Relaxed structures from a DFT study of a free-standing 0.56 nm diameter [10-10] nanowire of Co (P63/mmc); 10 atoms per repeat

They can include metastable forms, forms that only their symmetry keeps from distorting, and reference structures, such as a clean host or a free molecule. Many lattices were held, and may come from another functional.

A wire (10 Co atoms, net moment 18.5 μB), relaxed in PBEsol:
10
Lattice="4.2504 0 0 0 16.3 0 0 -8.15 14.1162" pbc="T F F"
Co 3.518 2.865 6.115
Co 1.402 4.075 6.106
Co 3.518 5.285 6.115
Co 1.42 1.765 6.162
Co 1.42 6.385 6.161
Co 2.83 1.765 7.955
Co 0.732 2.865 8.001
Co 2.849 4.075 8.01
Co 0.732 5.285 8.001
Co 2.83 6.385 7.955
